Relaxed structures: Pnma SrTa2O6(001) on F-43m CdTe(110)

1 cell of SrTa2O6(001) on 3 of CdTe(110), with [010] along [1-1-2]; the film is strained by +4.9% and +2.7% in the plane and −3.1% along its normal. The learned potential PET-MAD placed the film on the substrate, for up to three pairs of terminations. DFT then relaxed up to 6 Å on each side of the interface, with the rest of the substrate held and the rest of the film rigid, and the same atoms of each slab alone.

The interface (30 Cd, 84 O, 14 Sr, 28 Ta and 30 Te atoms), relaxed in r2SCAN+rVV10:
186
Lattice="4.6152 6.5269 0 -9.2304 6.5269 0 0 0 56" pbc="T T F"
Te -4.618 5.041 7.322
Te -0.002 5.041 7.322
Te -4.618 11.568 7.322
Cd -2.311 3.733 8.128
Cd 2.304 3.733 8.128
Cd -2.311 10.26 8.128
Cd -4.616 6.459 9.742
Cd -0.001 6.459 9.742
Cd -4.616 12.986 9.742
Te -6.926 8.105 9.87
Te -2.31 8.105 9.87
Te 2.305 8.106 9.87
Cd -2.308 3.264 12.132
Cd 2.308 3.264 12.132
Te -4.615 4.895 12.132
Te 0 4.895 12.132
Cd -2.308 9.79 12.132
Te -4.615 11.422 12.132
Cd 0 0 14.44
Te -2.308 1.632 14.44
Cd -4.615 6.527 14.44
Cd 0 6.527 14.44
Te -6.923 8.159 14.44
Te -2.308 8.159 14.44
Cd -2.308 3.264 16.748
Cd 2.308 3.264 16.748
Te -4.615 4.895 16.748
Te 0 4.895 16.748
Cd -2.308 9.79 16.748
Te -4.615 11.422 16.748
Cd 0 0 19.055
Te -2.308 1.632 19.055
Cd -4.615 6.527 19.055
Cd 0 6.527 19.055
Te -6.923 8.159 19.055
Te -2.308 8.159 19.055
Cd -2.308 3.264 21.363
Cd 2.308 3.263 21.363
Te -4.615 4.895 21.363
Te 0 4.895 21.363
Cd -2.308 9.79 21.363
Te -4.615 11.422 21.363
Cd 0 0 23.671
Te -2.308 1.632 23.671
Cd -4.615 6.527 23.671
Cd 0 6.527 23.671
Te -6.923 8.159 23.671
Te -2.308 8.159 23.671
Te -4.508 4.739 25.825
Cd -2.086 3.228 25.91
Cd -2.38 9.893 25.921
Cd 2.288 3.255 26.047
Te -4.677 11.469 26.049
Te 0.052 4.997 26.059
Cd -4.367 6.91 27.456
Cd -0.016 6.937 28.112
Te -2.335 1.879 28.236
Te -6.79 7.907 28.189
Cd -0.186 0.181 28.332
Te -2.362 8.518 28.444
O 2.437 5.316 30.136
O 0.257 2.368 30.181
O -0.157 6.805 30.418
O -4.107 12.533 30.483
O -2.152 4.266 30.654
Ta -7.588 7.94 31.145
Ta -5.309 11.197 31.191
Sr -1.434 10.648 31.254
Ta -1.119 3.016 31.418
Ta 1.221 6.196 31.426
Sr -2.503 6.567 31.439
O -6.366 9.378 31.399
O 2.5 7.888 31.469
O -6.359 6.542 31.88
O 0.385 4.554 31.975
O -3.765 10.202 31.95
O 0.586 1.691 32.621
O -4.196 5.057 32.694
O 3.164 5.393 32.665
O -1.656 8.643 32.693
O 0.759 6.999 33.219
O -1.769 3.31 33.309
O -4.316 7.808 33.306
Ta -5.645 6.238 33.742
Ta -3.401 9.374 33.722
Sr 1.819 3.524 33.839
O -1.887 6.109 33.858
O -2.118 11.206 33.95
Ta -2.938 4.557 34.149
Sr 3.313 7.394 34.137
Ta -0.597 7.89 34.189
O 0.364 9.445 34.615
O -6.717 7.493 34.721
O -4.784 10.192 34.761
O -4.406 5.69 35.168
O -2.303 8.64 35.174
O 0.239 2.465 35.466
O 2.296 5.36 35.466
O -2.11 4.269 35.944
O -0.194 6.946 35.899
O -4.286 12.728 35.994
Ta -7.56 7.844 36.503
Sr -1.264 10.586 36.508
Ta -5.217 11.18 36.458
O 2.496 7.966 36.551
O -6.489 9.359 36.83
Ta -1.049 2.955 36.878
Ta 1.221 6.147 36.921
Sr -2.727 6.739 36.868
O 0.297 4.595 37.389
O -6.491 6.529 37.431
O -3.794 10.381 37.478
O 0.387 1.802 37.915
O 2.944 5.439 37.911
O -4.226 5.068 38.181
O -1.672 8.7 38.181
O 0.819 7.12 38.617
O -1.876 3.264 38.665
O -4.321 7.86 38.707
Sr 1.884 3.476 39.227
Ta -5.665 6.218 39.218
Ta -3.394 9.408 39.174
O -1.873 6.099 39.27
O -2.118 11.23 39.547
Ta -2.945 4.581 39.595
Sr 3.347 7.322 39.587
Ta -0.603 7.918 39.637
O 0.334 9.463 40.106
O -6.725 7.535 40.154
O -4.812 10.202 40.2
O -4.376 5.731 40.631
O -2.319 8.623 40.63
O 0.239 2.465 40.902
O 2.296 5.36 40.903
O -0.194 6.946 41.335
O -2.11 4.269 41.38
O -4.286 12.728 41.43
Ta -7.56 7.844 41.939
Sr -1.264 10.586 41.944
Ta -5.217 11.18 41.894
O 2.496 7.966 41.987
Ta -1.049 2.955 42.315
Sr -2.727 6.739 42.304
O -6.489 9.359 42.266
Ta 1.221 6.147 42.358
O 0.297 4.595 42.826
O -6.491 6.529 42.867
O -3.794 10.381 42.914
O 2.944 5.439 43.348
O 0.387 1.802 43.351
O -4.186 5.123 43.627
O -1.698 8.663 43.63
O -1.879 3.308 44.091
O 0.782 7.121 44.054
O -4.364 7.887 44.197
Ta -3.389 9.444 44.627
Sr 1.999 3.372 44.703
Ta -5.656 6.25 44.656
O -1.895 6.127 44.933
O -2.095 11.209 44.902
Sr 3.471 7.205 45.022
Ta -2.981 4.527 45.066
Ta -0.589 7.951 45.097
O 0.311 9.534 45.432
O -6.806 7.431 45.604
O -4.732 10.321 45.629
O 0.081 2.545 46.121
O 2.063 5.422 46.103
O -4.448 5.739 46.122
O -2.331 8.714 46.119
O -2.336 4.224 46.929
O -0.201 7.247 46.917
O -4.261 12.691 46.992
Sr -2.548 6.644 47.421
O -6.501 9.414 47.402
Sr -1.69 10.91 47.36
Ta -7.503 7.752 47.492
O 2.447 7.981 47.48
Ta -5.193 11.007 47.497
Ta -0.917 2.916 47.582
Ta 1.315 6.087 47.602
O 0.003 4.788 48.087
O -6.404 6.643 48.367
O -3.833 10.274 48.394
O 0.348 2.005 48.683
O 2.76 5.439 48.665

The strained slab of Pnma SrTa2O6(001) alone (84 O, 14 Sr and 28 Ta atoms), relaxed in r2SCAN+rVV10:
126
Lattice="4.6152 6.5269 0 -9.2304 6.5269 0 0 0 32" pbc="T T F"
O 0.256 2.277 6.722
O 2.451 5.37 6.733
O -2.217 4.167 7.04
O -0.169 7.07 7.014
O -4.039 12.563 7.316
Ta -7.713 7.873 7.815
Ta -5.333 11.234 7.794
Ta -1.114 3.062 7.911
Ta 1.192 6.337 7.907
O -6.441 9.343 7.898
O 2.481 7.926 7.989
Sr -1.382 10.64 7.976
Sr -2.324 6.433 8.054
O 0.243 4.643 8.407
O -6.303 6.566 8.481
O -3.788 10.116 8.495
O 0.53 1.745 9.274
O -4.16 5.069 9.278
O 3.142 5.382 9.284
O -1.665 8.607 9.28
O -1.799 3.36 9.799
O 0.742 6.985 9.78
O -4.314 7.797 9.957
Ta -5.636 6.276 10.333
Ta -3.413 9.386 10.301
Sr 1.695 3.637 10.385
O -1.877 6.103 10.482
O -2.101 11.194 10.482
Sr 3.25 7.415 10.717
Ta -2.953 4.549 10.751
Ta -0.608 7.876 10.779
O 0.385 9.429 11.189
O -6.737 7.486 11.311
O -4.78 10.208 11.349
O -4.413 5.671 11.762
O -2.293 8.654 11.758
O 0.231 2.468 12.058
O 2.288 5.363 12.059
O -2.118 4.272 12.536
O -0.202 6.95 12.491
O -4.294 12.731 12.587
Ta -7.568 7.847 13.095
O 2.488 7.969 13.143
Sr -1.272 10.59 13.1
Ta -5.225 11.183 13.05
O -6.497 9.362 13.422
Ta -1.057 2.958 13.471
Ta 1.213 6.15 13.514
Sr -2.735 6.742 13.46
O 0.289 4.598 13.982
O -6.499 6.532 14.024
O -3.802 10.384 14.07
O 0.379 1.805 14.507
O 2.936 5.442 14.504
O -4.234 5.071 14.773
O -1.68 8.703 14.773
O 0.811 7.123 15.21
O -1.884 3.267 15.257
O -4.329 7.863 15.299
Sr 1.876 3.479 15.819
Ta -5.673 6.222 15.81
Ta -3.402 9.411 15.767
O -1.881 6.102 15.863
O -2.126 11.233 16.139
Ta -2.953 4.584 16.187
Sr 3.339 7.326 16.179
Ta -0.611 7.921 16.229
O -6.733 7.538 16.746
O 0.326 9.466 16.699
O -4.82 10.205 16.792
O -4.384 5.734 17.223
O -2.327 8.626 17.222
O 0.231 2.468 17.494
O 2.288 5.363 17.495
O -0.202 6.95 17.927
O -2.118 4.272 17.972
O -4.294 12.731 18.023
Ta -7.568 7.847 18.531
Sr -1.272 10.59 18.536
Ta -5.225 11.183 18.486
O 2.488 7.969 18.579
Ta -1.057 2.958 18.907
Sr -2.735 6.742 18.896
O -6.497 9.362 18.858
Ta 1.213 6.15 18.95
O 0.289 4.598 19.418
O -6.499 6.532 19.46
O -3.802 10.384 19.506
O 0.379 1.805 19.943
O 2.936 5.442 19.94
O -4.194 5.126 20.219
O -1.706 8.666 20.222
O 0.774 7.124 20.647
O -1.887 3.311 20.684
O -4.372 7.89 20.789
Ta -5.664 6.253 21.248
Ta -3.397 9.447 21.219
Sr 1.991 3.375 21.296
O -1.903 6.13 21.525
O -2.103 11.212 21.494
Sr 3.463 7.208 21.614
Ta -2.989 4.53 21.659
Ta -0.597 7.954 21.69
O 0.303 9.537 22.025
O -6.814 7.434 22.197
O -4.74 10.324 22.222
O 0.073 2.548 22.713
O 2.055 5.425 22.695
O -4.456 5.742 22.715
O -2.339 8.717 22.711
O -2.344 4.227 23.521
O -0.209 7.25 23.51
O -4.269 12.694 23.584
Sr -2.556 6.647 24.013
O -6.509 9.418 23.994
Sr -1.698 10.913 23.952
Ta -7.511 7.755 24.085
O 2.439 7.984 24.073
Ta -5.201 11.01 24.089
Ta -0.926 2.919 24.174
Ta 1.307 6.09 24.194
O -0.005 4.791 24.679
O -6.412 6.646 24.959
O -3.841 10.277 24.986
O 0.34 2.008 25.276
O 2.752 5.442 25.257
